Relaxed point defects in PbZrO3 (R3c)

Each is one defect in a periodic cell, named by the atoms that it adds and removes. Nearby atoms may have rearranged, and its site needn't be the most stable one. Unless it was free, the lattice is the bulk crystal's, which may come from another functional.

N in place of one O atom (NO35Pb12Zr12, charge +1), loosely relaxed in r2SCAN:
60
Lattice="5.8837 -6.7939 -4.8613 -2.9418 8.4923 -4.8613 5.8837 6.7939 4.8613" pbc="T T T"
Zr 2.931 5.152 -7.037
O 4.219 -0.71 -6.066
O 6.071 1.769 -6.056
O 4.332 3.982 -6.105
O 1.253 4.514 -6.003
O 3.203 6.885 -5.988
Pb 5.904 6.805 -5.57
Pb 5.744 -3.514 -5.5
Pb 2.974 1.695 -5.541
Pb 0.038 6.806 -5.526
Zr 8.787 8.414 -4.663
Zr 2.968 -1.709 -4.615
Zr 0.015 3.391 -4.607
Zr 5.858 3.415 -4.64
Zr 2.951 8.532 -4.63
O -0.282 5.181 -3.654
O 5.527 5.229 -3.673
O 7.417 7.247 -3.704
N 5.153 -5.041 -3.639
O 7.412 -2.889 -3.638
O 4.638 -2.236 -3.586
O 2.693 0.041 -3.599
O 4.446 2.323 -3.627
O 1.637 2.69 -3.629
O 7.48 2.701 -3.63
O 1.529 7.445 -3.615
O -1.334 7.837 -3.606
O 4.763 8.198 -3.601
Pb 5.819 0.062 -3.121
Pb 2.942 5.056 -3.088
Pb 8.872 5.055 -3.088
Pb -0.005 10.116 -3.111
Pb 5.984 10.193 -2.964
Zr 2.924 11.849 -2.259
Zr 2.896 1.677 -2.188
Zr 8.794 1.685 -2.239
Zr 0 6.775 -2.191
Zr 5.921 6.773 -2.208
O 4.445 10.678 -1.381
O 10.216 0.516 -1.309
O 6.251 8.608 -1.262
O 4.369 0.626 -1.213
O 7.145 1.05 -1.227
O 3.205 3.482 -1.226
O 9.116 3.455 -1.234
O 7.279 5.689 -1.169
O 1.453 5.756 -1.198
O 4.224 6.151 -1.248
O 1.321 11.203 -1.2
O 1.261 1.051 -1.12
Pb 5.881 3.345 -0.734
Pb 2.898 8.405 -0.695
Zr 2.911 5.047 0.218
O 5.513 1.822 1.156
O 7.621 3.679 1.193
O 4.684 4.476 1.185
O 2.715 6.849 1.186
O 4.424 9.116 1.163
Pb 5.799 6.771 1.728
O 6.164 5.145 3.577

N in place of one O atom (NO35Pb12Zr12, charge +3, atomic moments summing to 1.5 μB), loosely relaxed in r2SCAN:
60
Lattice="5.8837 -6.7939 -4.8613 -2.9418 8.4923 -4.8613 5.8837 6.7939 4.8613" pbc="T T T"
Zr 3.142 5.147 -6.871
O 4.212 -0.682 -6.067
O 4.42 3.869 -6.121
O 6.073 1.712 -6.024
O 1.416 4.439 -5.979
O 3.22 6.848 -5.973
Pb 3.166 1.573 -5.607
Pb 0.108 6.582 -5.574
Pb 5.903 6.919 -5.481
Zr 0.074 3.353 -4.713
Zr 5.95 3.43 -4.652
Zr 2.9 8.475 -4.647
N 4.818 -3.895 -3.909
O 4.458 -2.7 -3.659
O 4.447 2.332 -3.656
O -0.318 5.18 -3.677
O 5.674 5.212 -3.691
O 1.427 7.444 -3.679
O 7.368 7.605 -3.651
O 7.352 -2.908 -3.638
O 2.799 0.046 -3.621
O 7.408 2.434 -3.605
O 4.554 7.808 -3.61
O -1.393 7.885 -3.482
O 1.504 2.729 -3.384
Pb 5.974 0.328 -3.158
Pb 9.015 5.074 -3.164
Pb 0.053 10.028 -3.179
Pb 5.589 10.045 -3.169
Pb 3.049 5.028 -3.068
Zr 2.931 1.601 -2.219
Zr 8.868 1.756 -2.16
Zr 0.02 6.782 -2.204
Zr 5.875 6.799 -2.234
Zr 2.927 11.846 -2.227
O 9.039 3.558 -1.292
O 4.497 0.717 -1.246
O 10.395 0.734 -1.244
O 7.285 0.93 -1.17
Pb 0.282 3.317 -1.236
O 3.2 3.461 -1.217
O 1.445 5.662 -1.222
O 7.246 5.748 -1.175
O 4.272 6.065 -1.179
O 6.03 8.547 -1.172
O 4.422 10.85 -1.244
O 1.357 11.118 -1.173
O 3.231 13.621 -1.19
O 1.418 1.196 -0.863
Pb 5.776 3.355 -0.703
Pb 2.974 8.446 -0.663
Zr 3.02 15.117 0.044
Zr 8.623 5.138 0.116
Zr 2.865 5.001 0.238
O 5.718 1.76 1.224
O 7.41 3.954 1.194
O 4.602 4.395 1.214
O 2.989 6.818 1.238
O 4.405 9.205 1.189
Pb 5.503 6.734 1.459

N in place of one O atom (NO35Pb12Zr12, atomic moments summing to 0.7 μB), loosely relaxed in r2SCAN:
60
Lattice="5.8837 -6.7939 -4.8613 -2.9418 8.4923 -4.8613 5.8837 6.7939 4.8613" pbc="T T T"
Zr 2.939 1.603 -9.538
Zr 2.935 5.141 -7.028
O 4.224 -0.697 -6.08
O 6.075 1.782 -6.09
O 4.354 4.013 -6.086
O 1.277 4.47 -6.025
Pb 5.819 -3.493 -5.511
Pb 2.959 1.702 -5.532
Pb 0.037 6.779 -5.531
Pb 5.874 6.777 -5.533
Zr 2.936 -1.696 -4.628
Zr -0.004 3.394 -4.624
Zr 5.881 3.39 -4.635
Zr 2.948 8.504 -4.628
O 4.446 2.317 -3.651
O 1.651 2.708 -3.655
O 5.607 5.172 -3.653
O 7.394 7.325 -3.69
O 1.494 7.423 -3.662
N 5.493 -5.017 -3.648
O 7.393 -2.827 -3.639
O 4.583 -2.313 -3.595
O 2.708 0.082 -3.647
O 7.515 2.682 -3.643
O -0.254 5.178 -3.649
O -1.314 7.804 -3.635
O 4.611 7.848 -3.635
Pb 5.819 0.018 -3.089
Pb 2.95 5.077 -3.084
Pb 8.851 5.072 -3.076
Pb 0.02 10.168 -3.085
Pb 5.958 10.171 -3.051
Zr 2.908 1.69 -2.209
Zr 8.801 1.685 -2.207
Zr 0.002 6.777 -2.201
Zr 5.889 6.782 -2.215
Zr 2.949 11.844 -2.23
O 10.234 0.568 -1.257
O 6.165 8.591 -1.252
O 4.394 10.779 -1.256
O 6.115 -1.569 -1.204
O 4.36 0.625 -1.233
O 1.273 1.008 -1.193
O 7.16 1.033 -1.204
O 3.163 3.487 -1.235
O 9.085 3.46 -1.21
O 7.309 5.701 -1.227
O 1.469 5.78 -1.214
O 4.249 6.101 -1.206
O 1.288 11.192 -1.215
Pb 5.885 3.393 -0.673
Pb 2.94 8.434 -0.657
Zr 2.915 5.068 0.224
O 5.587 1.792 1.189
O 7.406 3.968 1.184
O 4.597 4.419 1.209
O 2.737 6.862 1.205
O 4.439 9.106 1.195
Pb 5.814 6.743 1.744
O 6.115 5.149 3.585

N in place of one O atom (NO35Pb12Zr12, charge +2, atomic moments summing to 0.8 μB), loosely relaxed in r2SCAN:
60
Lattice="5.8837 -6.7939 -4.8613 -2.9418 8.4923 -4.8613 5.8837 6.7939 4.8613" pbc="T T T"
Zr 2.978 1.657 -9.502
O 3.372 3.17 -7.789
O 4.196 -0.577 -6.055
O 5.754 1.971 -6.147
O 1.417 4.408 -5.971
Pb 5.936 6.874 -5.576
Pb 0.025 6.981 -5.603
Pb 3.042 1.576 -5.493
Zr 2.918 -1.691 -4.648
Zr 0.093 3.444 -4.639
Zr 6.059 3.366 -4.563
Zr 2.983 8.485 -4.616
N 5.402 -4.866 -3.834
O 4.426 2.451 -3.667
O 5.558 5.18 -3.727
O -1.332 7.435 -3.734
O 4.622 -2.115 -3.563
O 2.737 0.105 -3.643
O 7.539 2.641 -3.565
O 7.405 7.445 -3.602
O 1.462 7.469 -3.629
O 4.59 7.83 -3.574
O 1.563 2.658 -3.487
O 7.563 -2.837 -3.35
O -0.203 4.969 -3.286
Pb 0.22 10.286 -3.252
Pb 5.936 0.116 -3.065
Pb 3.018 5.079 -3.051
Pb 9.053 5.238 -3.146
Pb 5.742 10.085 -3.071
Zr 5.739 -3.198 -2.351
Zr 2.949 1.715 -2.205
Zr 5.924 6.746 -2.221
Zr 0.035 6.9 -2.179
Zr 2.957 11.906 -2.168
Zr 8.895 1.722 -2.147
O 1.161 11.235 -1.261
O 6.154 -1.594 -1.163
O 4.408 0.632 -1.205
O 10.306 0.594 -1.228
O 3.094 3.492 -1.169
O 9.26 3.519 -1.188
Pb 0.015 3.592 -1.152
O 7.303 5.685 -1.184
O 4.235 6.08 -1.19
O 5.973 8.544 -1.188
O 1.423 0.866 -1.127
O 7.255 1.031 -1.121
O 1.355 5.783 -1.055
O 4.389 10.882 -1.135
Pb 5.882 3.431 -0.626
Pb 3.244 8.378 -0.627
Zr 2.907 5.08 0.307
O 7.405 4.006 1.241
O 4.6 4.346 1.205
O 4.51 9.089 1.235
O 5.67 1.776 1.26
O 2.818 6.866 1.281
Pb 5.872 6.809 1.751
O 6.007 5.177 3.645

N in place of one O atom (NO77Pb26Zr26, charge -1), relaxed in r2SCAN:
130
Lattice="11.7673 -3.3969 4.8613 8.8255 1.6985 -9.7227 2.9418 8.4923 9.7227" pbc="T T T"
Zr 8.823 1.699 -9.493
O 11.965 1.776 -6.097
O 10.252 4.018 -6.062
Pb 8.827 1.687 -5.522
Pb 14.724 1.702 -5.498
Zr 11.776 3.382 -4.633
O 8.604 0.071 -3.666
O 14.469 0.075 -3.652
O 16.207 2.344 -3.655
O 7.553 2.7 -3.676
O 13.423 2.695 -3.663
O 11.534 5.171 -3.673
O 10.349 2.304 -3.649
Pb 17.852 -0.032 -3.161
Pb 11.788 0.008 -3.087
Pb 8.822 5.075 -3.085
Zr 8.826 1.686 -2.214
Zr 14.742 1.668 -2.195
Zr 11.774 6.773 -2.22
O 17.929 -1.603 -1.264
O 12.021 8.554 -1.272
O 4.361 0.599 -1.232
O 10.251 0.606 -1.224
O 7.168 0.997 -1.239
O 13.041 1.014 -1.243
O 18.901 1.074 -1.195
O 9.05 3.467 -1.235
O 14.93 3.472 -1.237
O 13.203 5.699 -1.24
O 10.122 6.089 -1.229
O 16.073 0.616 -1.115
Pb 14.713 -1.689 -0.664
Pb 5.879 3.398 -0.659
Pb 11.785 3.385 -0.657
Pb 17.664 3.37 -0.665
Zr 5.877 -0.002 0.222
Zr 11.77 -0.002 0.224
Zr 17.64 -0.003 0.213
Zr 8.833 5.08 0.223
Zr 14.716 5.086 0.214
O 10.335 -1.081 1.197
O 16.249 -1.129 1.208
O 7.537 -0.68 1.208
O 13.451 -0.689 1.172
O 5.655 1.783 1.182
O 11.559 1.782 1.196
O 17.434 1.761 1.225
O 7.413 3.982 1.199
O 13.276 4.013 1.186
O 19.166 3.999 1.184
O 4.615 4.407 1.19
O 10.488 4.393 1.195
O 16.354 4.383 1.209
O 8.602 6.847 1.216
O 14.492 6.868 1.194
O 10.33 9.062 1.171
O 13.438 9.481 1.188
Pb 2.868 1.682 1.778
Pb 8.821 1.695 1.779
Pb 14.725 1.711 1.78
Pb 11.769 6.776 1.769
Pb 17.639 6.783 1.773
Zr 8.82 -1.71 2.639
Zr 14.709 -1.705 2.642
Zr 5.87 3.383 2.644
Zr 8.824 8.485 2.644
Zr 11.774 3.382 2.657
Zr 17.66 3.393 2.651
Zr 14.717 8.48 2.653
O 13.052 -2.406 3.613
O 14.938 0.075 3.631
O 7.303 2.284 3.613
O 19.097 2.316 3.631
O 13.26 2.396 3.629
O 4.224 2.7 3.63
O 10.097 2.717 3.623
O 16.031 2.689 3.644
O 6.124 5.168 3.619
O 11.986 5.176 3.62
O 17.875 5.178 3.623
O 10.263 7.41 3.621
O 16.143 7.402 3.631
O 7.182 7.795 3.633
O 13.057 7.784 3.62
O 18.934 7.796 3.625
O 9.069 0.05 3.674
Pb 2.921 5.077 4.19
Pb 8.82 5.106 4.192
Pb 14.717 5.072 4.211
Pb 20.608 5.064 4.192
Pb 11.724 -0.133 4.256
Zr 8.83 1.707 5.089
Zr 14.703 1.691 5.083
Zr 5.878 6.787 5.078
Zr 11.772 6.781 5.081
Zr 17.666 6.79 5.088
O 8.567 3.499 6.04
O 4.454 5.696 6.043
O 10.324 5.72 6.049
O 19.309 6.052 6.04
N 11.442 -1.602 6.065
O 13.293 0.649 6.101
O 10.468 1.115 6.127
O 14.514 3.475 6.073
O 16.23 5.713 6.061
O 7.536 6.113 6.064
O 13.427 6.091 6.056
O 5.655 8.563 6.059
Pb 11.769 3.338 6.629
Pb 5.896 3.365 6.629
Pb 17.65 3.389 6.63
Pb 8.823 8.479 6.632
Zr 11.761 -0.025 7.518
Zr 8.826 5.092 7.506
Zr 14.709 5.095 7.515
O 12.03 1.819 8.484
O 10.254 3.996 8.468
O 16.145 4.007 8.484
O 7.175 4.389 8.485
O 13.064 4.435 8.515
O 9.055 6.866 8.496
O 14.952 6.882 8.486
Pb 5.868 6.786 9.059
Pb 11.769 6.788 9.058
Zr 11.769 3.394 9.932
O 13.417 2.703 10.923
O 11.514 5.185 10.903
O 7.405 7.397 10.927
Pb 14.712 5.047 11.493
O 13.18 5.657 13.313
